Relaxed structures: amorphous Si78B22 oxynitride with 39% N

A learned potential made each cell by melting and quenching, and DFT then relaxed it at 0 K.

A cell of the glass, with its volume free (B8N24O38Si31), relaxed in r2SCAN+rVV10:
101
Lattice="11.1093 0 0 0 11.1093 0 0 0 11.1093" pbc="T T T"
B 7.99 8.813 0.05
O 8.482 10.073 0.132
O 0.644 0.515 0.372
O 8.144 1.396 0.501
N 8.601 4.235 0.525
Si 1.075 5.119 0.532
O 6.405 5.939 0.521
O 8.849 7.828 0.472
O 6.332 3.314 0.656
Si 5.902 7.449 0.749
N 10.802 6.143 0.75
O 4.272 7.553 0.889
Si 7.808 2.816 1.135
O 2.42 5.719 1.177
Si 8.022 -0.001 1.296
N 0.237 3.87 1.5
Si 9.867 4.849 1.468
O 6.514 10.637 1.712
Si 1.531 0.585 1.76
O 2.443 10.385 1.944
Si 3.37 6.726 1.996
O 2.124 2.097 2.109
O 6.45 8.041 2.175
N 8.885 0.037 2.743
Si 0.635 2.588 2.684
O 8.047 2.8 2.72
N 0.206 0.891 2.822
O 4.437 5.836 2.821
Si 6.137 9.487 2.817
N 2.513 7.844 3.068
B 10.264 0.027 3.206
B 5.334 4.87 3.151
N 9.403 5.054 3.175
O 6.683 5.17 3.191
Si 2.93 9.535 3.246
O 4.915 3.612 3.501
N 4.592 9.79 3.549
Si 7.874 4.15 3.647
N 1.366 5.79 3.799
Si 10.922 4.974 4.024
B 1.531 7.271 3.988
N 0.223 3.306 4.166
N 6.961 9.859 4.303
O 5.542 1.125 4.43
O 1.948 10.061 4.441
N 10.224 10.194 4.371
Si 8.482 10.649 4.351
Si 5.489 2.712 4.727
B 2.368 5.332 4.665
Si 5.475 10.652 4.781
N 7.144 3.295 5.022
N 0.753 7.817 5.116
Si 0.539 9.605 5.15
O 8.238 0.705 5.476
N 3.266 5.192 5.569
N 10.702 5.149 5.725
Si 10.869 3.406 5.827
O 4.403 2.798 5.944
Si 8.003 2.21 6.046
O 9.449 2.838 6.292
Si 0.085 6.663 6.337
O 4.983 10.403 6.266
O 0.606 10.387 6.6
O 0.789 2.61 6.731
Si 3.929 4.171 6.727
O 9.907 7.552 6.81
O 7.161 2.129 7.438
N 5.413 4.455 7.524
O 2.831 9.538 7.54
Si 1.773 10.734 7.648
O 0.954 6.283 7.662
Si 4.431 9.816 7.654
N 2.67 1.075 7.835
Si 1.763 2.535 8
N 2.67 3.987 7.96
N 5.038 8.364 8.137
O 7.793 8.21 8.212
Si 6.183 3.091 8.305
Si 9.382 7.989 8.251
B 4.476 7.1 8.542
B 5.974 5.178 8.629
Si 2.051 5.483 8.58
O 3.224 6.605 8.589
O 10.113 9.397 8.674
O 4.839 10.843 8.815
O 5.041 2.242 9.036
Si 6.431 7.959 9.049
N 5.632 6.438 9.104
Si 3.966 1.046 9.191
O 0.977 10.573 9.199
O 0.856 2.198 9.343
N 6.906 4.306 9.325
O 9.805 6.908 9.385
B 0.025 9.532 9.554
O 1.4 5.107 10.031
Si 1.499 0.941 10.198
N 3.081 0.997 10.565
O 0.181 8.679 10.612
N 6.657 8.451 10.67
Si 10.245 7.388 10.891
Si 7.023 4.607 10.986

A cell of the glass, with its volume free (B9N25O38Si31), relaxed in r2SCAN+rVV10:
103
Lattice="10.7467 0 0 0 10.7467 0 0 0 10.7467" pbc="T T T"
N 1.308 0.89 0.214
N 10.231 2.934 0.185
B 0.698 3.691 0.19
B 9.058 8.775 0.176
O 5.85 3.441 0.455
Si 6.819 4.759 0.532
O 6.677 10.737 0.643
Si 5.114 0.363 0.682
Si 8.213 0.297 0.852
B 1.373 10.533 0.878
B 4.628 3.033 1.169
N 1.348 9.196 1.216
N 8.339 4.501 1.288
O 4.128 7.261 1.328
O 8.997 9.656 1.251
O 4.375 9.785 1.253
O 1.26 3.825 1.452
Si 3.75 5.689 1.524
Si 9.194 3.023 1.596
N 4.746 1.641 1.754
O 8.516 1.565 1.823
N 6.13 5.677 1.821
N 4.15 4.077 2.189
Si 4.275 8.532 2.276
O 2.42 5.985 2.435
Si 9.165 5.242 2.622
O 10.685 5.8 2.562
Si 1.284 4.875 2.673
Si 5.615 4.399 2.958
Si 1.281 9.091 2.954
O 9.598 3.635 3.09
Si 6.614 6.665 3.149
N 5.851 8.209 3.08
O 6.466 0.183 3.244
Si 5.58 1.575 3.245
O 6.41 3.003 3.27
N 8.356 6.641 3.319
N 2.977 8.831 3.432
O 0.9 10.646 3.425
O 10.697 8.314 3.577
O 1.557 4.034 4.012
Si 6.427 9.484 4.053
N 5.939 5.462 4.278
Si 9.25 7.851 4.255
N 8.047 9.114 4.665
O 4.877 1.61 4.753
Si 0.901 0.287 5.009
Si 3.456 9.208 5.104
N 5.136 9.769 5.198
Si 0.932 3.567 5.406
O 1.383 6.408 5.479
O 2.304 10.347 5.547
N 0.716 1.897 5.557
N 10.27 4.591 5.747
O 9.645 7.218 5.706
Si 5.789 4.696 5.773
Si 5.475 0.548 5.859
N 7.221 0.774 5.86
O 7.101 3.494 5.876
O 4.287 4.16 5.944
B 2.392 7.113 5.878
N 10.153 10.632 5.91
Si 8.499 10.195 5.955
B 7.674 2.087 6.086
N 3.379 7.899 6.132
Si 10.725 6.186 6.398
Si 8.871 4.031 6.458
N 8.952 2.364 6.606
O 1.884 3.823 6.68
Si 10.342 1.386 6.787
O 5.926 5.597 7.08
Si 3.31 4.237 7.261
O 4.969 0.752 7.388
O 8.36 9.722 7.506
N 8.383 4.985 7.73
N 0.262 6.295 7.985
O 7.09 7.565 7.994
O 2.974 5.605 8.077
Si 7.059 6.005 8.147
O 4.008 3.185 8.285
N 10.64 1.395 8.477
B 5.288 0.172 8.619
O 2.452 1.136 8.597
Si 7.411 9.009 8.582
O 6.023 9.795 8.699
Si 1.523 5.855 8.921
B 8.028 4.31 8.963
O 8.29 3.011 9.226
Si 1.15 0.495 9.328
Si 3.638 1.985 9.298
O 0.996 9.588 9.281
Si 9.544 2.048 9.633
N 7.113 5.223 9.665
N 4.767 0.822 9.792
N 1.507 4.299 9.86
O 1.755 7.084 10.041
O 8.031 8.776 10.036
O 8.819 0.704 10.157
B 2.835 4.192 10.416
Si 0.908 8.385 10.422
O 3.432 2.919 10.713
O 3.594 5.265 10.708
O 10.112 7.951 10.708

A cell of the glass, with its volume free (B9N23O37Si29), relaxed in r2SCAN+rVV10:
98
Lattice="11.074 0 0 0 11.074 0 0 0 11.074" pbc="T T T"
O 10.306 0.588 0.116
N 6.655 5.312 0.096
N 5.407 0.83 0.165
O 9.982 6.186 0.175
Si 9.079 10.593 0.168
N 5.666 7.819 0.309
B 2.251 7.974 0.254
Si 4.601 9.166 0.338
Si 10.454 2.112 0.612
N 0.912 2.816 0.596
B 6.695 1.208 0.704
Si 5.908 3.876 0.71
N 3.019 8.872 0.768
N 7.672 0.11 1.041
N 6.994 2.57 1.049
O 9.607 9.291 0.983
O 2.634 4.755 1.229
Si 8.559 3.237 1.443
B 6.091 8.017 1.627
Si 9.888 5.803 1.743
Si 1.328 3.949 1.831
Si 7.005 5.638 1.781
N 8.502 4.85 2.051
O 0.193 5.083 2.122
N 5.59 9.39 2.055
N 9.812 2.352 2.223
N 5.734 4.598 2.248
O 6.885 7.162 2.333
Si 9.557 8.743 2.499
Si 7.079 10.411 2.457
O 9.619 7.149 2.571
O 8.208 9.428 3.09
O 0.365 0.602 3.263
N 1.353 3.057 3.293
O 10.836 9.165 3.363
Si 10.944 2.151 3.477
O 4.026 3.186 3.6
N 6.235 0.035 3.8
Si 5.402 4.044 3.803
Si 5.065 9.762 3.802
O 3.611 10.381 4.126
O 6.411 2.863 4.326
Si 0.132 10.429 4.261
Si 2.657 2.873 4.391
O 5.393 8.303 4.439
O 5.502 5.447 4.636
O 10.248 2.404 4.918
B 2.589 10.953 4.883
Si 6.479 1.349 4.951
N 2.539 1.334 5.205
N 1.472 10.107 5.331
O 2.697 4.174 5.404
Si 5.519 6.925 5.372
N 10.141 10.866 5.53
O 7.922 1.313 5.655
Si 9.497 1.324 5.898
O 5.378 1.19 6.115
O 4.137 6.959 6.171
O 6.852 6.924 6.294
B 2.095 4.73 6.456
Si 0.384 10.572 6.624
B 2.217 1.493 6.653
O 1.03 4.051 7.105
B 3.313 6.996 7.241
N 1.038 0.942 7.258
N 2.347 5.918 7.297
Si 4.472 0.98 7.424
O 3.227 2.071 7.398
O 3.758 10.582 7.432
O 9.85 1.739 7.465
N 6.001 9.156 7.489
Si 6.934 7.831 7.687
O 10.789 9.691 7.798
B 0.057 1.727 7.981
O 8.537 8.134 8.008
O 3.426 8.028 8.168
Si 4.526 9.294 8.161
Si 1.259 5.111 8.346
Si 9.619 9.068 8.75
N 5.218 1.186 8.936
O 11.028 5.881 8.87
O 6.34 6.806 8.886
O 0.368 2.337 9.165
N 2.038 4.385 9.687
O 8.826 10.162 9.692
O 10.561 8.262 9.791
B 5.31 0.091 9.923
N 4.771 9.877 9.86
Si 1.604 2.791 10.119
O 2.862 1.769 10.191
Si 11.023 6.806 10.199
Si 4.461 1.946 10.282
O 4.135 6.021 10.325
Si 5.733 6.46 10.328
O 4.708 3.445 10.805
Si 2.705 5.471 10.82
N 1.59 6.865 10.841
O 9.314 3.099 11.041

A cell of the glass, with its volume free (B8N24O38Si31), relaxed in r2SCAN+rVV10:
101
Lattice="10.681 0 0 0 10.681 0 0 0 10.681" pbc="T T T"
Si 4.529 1.19 0.193
Si 7.387 4.387 0.228
O 8.99 4.019 0.316
N 8.059 8.185 0.274
Si 10.329 4.918 0.483
Si 6.431 7.498 0.538
N 4.302 5.156 0.628
N 7.331 6.031 0.626
B 8.53 6.839 0.682
B 7.097 0.669 0.834
N 5.745 0.205 0.933
B 9.41 0.629 1.025
O 9.758 6.354 1.094
O 4.099 2.401 1.169
Si 0.824 2.289 1.272
O 6.442 3.592 1.295
O 0.68 3.932 1.335
Si 4.801 3.872 1.472
N 8.169 0.146 1.615
O 10.051 1.664 1.642
N 5.862 8.184 2.071
O 1.861 1.453 2.221
O 1.462 9.334 2.274
Si 5.392 9.868 2.267
O 3.852 10.24 2.66
Si 2.315 0.01 2.782
O 1.439 7.018 3.08
B 1.124 8.306 3.091
Si 8.11 10.134 3.142
N 4.675 4.226 3.157
N 8.369 8.442 3.363
Si 6.802 7.723 3.493
N 7.263 6.084 3.615
N 6.423 10.297 3.584
B 0.881 5.971 3.897
N 10.062 6.036 3.945
Si 6.047 4.896 3.953
N 9.315 0.175 4.109
O 0.2 8.67 4.226
N 7.383 3.812 4.287
Si 9.49 7.641 4.34
N 1.827 0.081 4.405
Si 3.632 4.689 4.438
Si 8.541 5.121 4.374
N 1.844 5.129 4.557
Si 0.18 10.38 4.695
O 6.086 7.977 4.961
N 4.92 5.623 5.15
Si 5.979 0.109 5.155
O 5.987 1.721 5.154
O 3.283 3.403 5.424
Si 7.079 2.813 5.618
O 4.421 10.443 5.59
Si 8.818 0.575 5.728
Si 2.817 10.583 5.821
O 8.972 7.622 5.887
O 8.51 2.134 5.991
Si 1.888 4.063 5.975
O 8.893 5.046 5.987
Si 5.575 6.896 6.105
N 7.389 10.33 6.131
O 0.696 2.996 6.209
N 10.45 0.249 6.252
O 2.181 9.193 6.392
O 2.304 1.075 6.84
O 6.336 3.549 6.834
Si 0.717 1.525 6.93
Si 8.491 6.362 6.858
O 4.608 7.766 7.071
N 6.816 6.221 7.154
O 2.226 4.897 7.326
Si 7.18 10.259 7.833
Si 6.174 4.733 7.927
O 1.043 7.475 7.865
B 4.7 8.741 8.049
Si 1.943 8.822 7.961
O 7.169 1.175 8.159
B 3.187 5.387 8.179
O 9.322 6.392 8.216
O 5.821 9.515 8.237
O 0.006 1.631 8.366
N 4.6 5.119 8.377
O 8.412 9.52 8.584
N 3.483 9.042 8.714
Si 0.021 6.817 8.954
N 1.489 10.115 9.049
O 2.841 6.266 9.214
Si 6.672 2.203 9.298
N 6.945 3.917 9.278
O 5.094 1.842 9.502
B 2.87 10.073 9.517
Si 0.453 0.66 9.6
O 0.371 5.471 9.812
O 10.37 8.121 9.847
Si 4.314 5.98 9.937
Si 9.118 9.138 10.02
O 5.264 7.371 10.089
O 3.333 0.157 10.543
O 1.211 1.801 10.477
N 9.87 10.633 10.532
O 7.474 1.623 10.6

A cell of the glass, with its volume free (B9N25O38Si31), relaxed in r2SCAN+rVV10:
103
Lattice="11.2713 0 0 0 11.2713 0 0 0 11.2713" pbc="T T T"
Si 6.155 7.016 0.062
O 9.264 9.106 0.066
Si 10.704 3.837 0.197
O 11.177 7.329 0.411
Si 1.111 1.2 0.496
Si 1.212 6.36 0.471
O 9.182 4.186 0.657
N 6.764 5.565 0.767
N 11.248 2.393 0.927
N 0.703 4.809 0.938
N 2.453 2.255 0.984
O 6.328 8.313 1.025
Si 4.127 2.342 1.24
B 9.009 9.678 1.183
O 4.658 3.875 1.281
B 3.826 6.613 1.342
N 2.413 6.985 1.517
O 0.963 11.169 1.466
Si 1.277 3.348 1.609
O 3.271 10.666 1.657
B 1.937 10.308 1.841
Si 5.724 4.904 2.032
B 6.118 8.944 2.206
N 8.731 10.222 2.294
N 5.875 10.382 2.266
O 1.57 9.122 2.384
O 7.401 1.308 2.534
N 4.583 6.148 2.546
B 2.215 7.939 2.586
N 4.762 1.623 2.675
Si 4.452 11.187 2.653
Si 7.415 10.999 2.889
O 1.381 3.428 3.19
N 6.587 3.962 3.16
Si 6.299 2.265 3.284
O 6.288 8.314 3.412
O 2.773 7.673 3.798
Si 3.715 6.355 4.1
O 3.691 10.93 4.138
Si 1.442 4.318 4.504
O 2.903 4.972 4.454
N 7.283 10.632 4.587
B 2.715 0.346 4.67
Si 7.584 3.899 4.7
N 6.908 2.256 4.914
N 9.208 3.945 4.912
O 0.298 5.383 4.933
Si 6.598 9.05 4.858
N 1.75 1.002 5.164
O 7.002 5.203 5.549
B 0.651 1.726 5.593
O 0.759 3.19 5.587
N 4.28 6.821 5.647
O 7.471 7.889 5.578
Si 7.176 0.711 5.669
Si 10.501 4.377 5.752
N 5.181 9.219 5.847
O 10.69 1.26 5.959
B 4.16 8.235 6.07
N 5.663 0.415 6.413
Si 7.262 6.535 6.43
B 5.092 10.39 6.667
O 3.098 8.533 6.894
N 8.316 0.694 6.958
O 4.301 4.372 7.002
Si 4.544 5.976 7.127
Si 10.134 1.285 7.524
N 10.593 4.483 7.457
O 6.029 6.488 7.494
O 8.462 6.634 7.514
Si 4.897 0.885 7.848
O 3.687 1.952 7.856
N 4.377 10.534 7.949
O 0.337 2.065 8.039
Si 7.691 1.588 8.196
Si 3.653 3.53 8.236
Si 3.05 9.523 8.198
O 1.688 10.38 8.198
Si 0.546 3.616 8.431
O 10.422 11.204 8.444
N 9.027 2.471 8.535
O 2.119 3.972 8.464
O 3.759 6.34 8.5
Si 9.511 4.095 8.791
N 6.158 1.576 8.857
Si 8.283 6.674 9.13
Si 0.501 10.764 9.219
O 4.626 3.692 9.548
O 9.666 7.423 9.523
N 8.282 5.027 9.563
O 3.187 8.632 9.555
N 10.888 3.997 9.818
Si 3.352 7.046 9.894
O 7.012 7.32 9.964
O 0.196 9.38 10.023
Si 5.643 2.57 10.178
O 1.066 0.606 10.27
O 1.92 6.383 10.277
Si 10.466 8.284 10.6
O 6.964 3.128 10.903
O 4.818 1.634 11.197
Si 7.796 4.508 11.152
N 4.42 6.788 11.259

A cell of the glass, with its volume free (B9N25O38Si31), relaxed in r2SCAN+rVV10:
103
Lattice="10.649 0 0 0 10.649 0 0 0 10.649" pbc="T T T"
O 8.357 1.936 0.237
Si 5.316 4.41 0.158
O 6.427 5.741 0.341
Si 4.045 8.94 0.428
O 6.182 3.071 0.453
Si 2.714 6.128 0.573
N 5.448 7.962 0.781
O 2.135 2.309 0.876
B 0.409 10.369 0.932
N 4.38 10.573 0.934
Si 7.925 6.233 1.014
N 2.808 7.842 1.021
N 4.047 5.046 1.168
O 1.284 5.678 1.204
O 8.617 4.863 1.449
N 10.415 0.937 1.477
Si 8.811 1.424 1.703
B 1.752 8.41 1.845
N 1.448 9.842 1.781
Si 0.933 2.09 1.904
O 0.228 3.518 1.975
O 7.867 0.165 2.104
O 7.523 7.208 2.242
Si 6.006 7.862 2.442
Si 4.792 0.023 2.596
Si 9.521 4.116 2.601
Si 1.12 5.978 2.787
N 1.051 7.686 2.893
O 5.135 1.608 2.953
Si 4.16 5.272 2.988
N 8.687 2.644 3.069
N 6.063 9.502 3.068
O 1.687 1.541 3.225
O 5.086 6.659 3.157
B 7.261 10.398 3.266
Si 1.934 10.581 3.256
O 2.572 5.463 3.372
O 3.491 10.145 3.417
N 10.24 5.455 3.452
B 4.504 2.46 3.848
N 4.698 3.926 4.029
N 7.633 0.412 4.495
Si 0.927 8.279 4.511
N 1.033 9.964 4.548
Si 8.626 1.843 4.629
O 3.652 1.845 4.724
Si 9.624 6.117 4.915
O 10.159 1.489 5.046
O 8.011 6.08 5.075
O 2.242 7.645 5.183
N 10.137 7.716 5.278
O 1.638 3.568 5.558
Si 0.452 0.366 5.752
Si 4.695 4.32 5.798
O 3.976 5.763 5.774
B 7.452 10.464 5.821
Si 2.686 2.358 5.926
O 7.859 9.163 5.939
O 8.086 2.578 6
O 10.073 4.978 5.965
O 1.723 1.157 6.413
Si 7.171 5.897 6.446
Si 2.938 6.855 6.397
N 6.22 4.49 6.503
O 6.202 7.159 6.546
Si 9.33 8.705 6.472
Si 0.843 4.544 6.577
O 10.128 10.107 6.685
N 3.913 3.128 6.878
N 7.037 0.618 6.985
B 7.515 1.973 7.117
N 1.723 5.923 7.123
N 3.807 7.994 7.299
O 4.374 10.595 7.527
Si 5.412 7.786 7.795
O 9.118 7.879 7.839
O 0.506 4.088 8.108
Si 6.698 4.257 8.14
N 7.86 5.575 8.05
Si 3.235 9.445 8.07
Si 5.92 10.599 8.125
O 6.318 9.041 8.231
N 1.64 9.597 8.291
N 7.356 2.704 8.408
Si 4.017 3.107 8.592
Si 1.213 5.515 8.699
Si 9 6.62 8.853
N 5.192 4.262 9.095
O 2.537 3.495 9.206
O 5.481 6.885 9.173
O 10.506 6.203 9.265
B 1.005 10.339 9.263
O 1.133 1.12 9.371
O 3.981 9.177 9.522
O 2.467 5.981 9.643
N 6.095 0.655 9.709
N 3.904 1.641 9.65
Si 2.275 2.05 9.956
Si 7.013 2.057 10.002
O 0.206 9.84 10.332
B 4.757 0.734 10.354
O 8.453 7.017 10.368
B 5.759 7.003 10.463
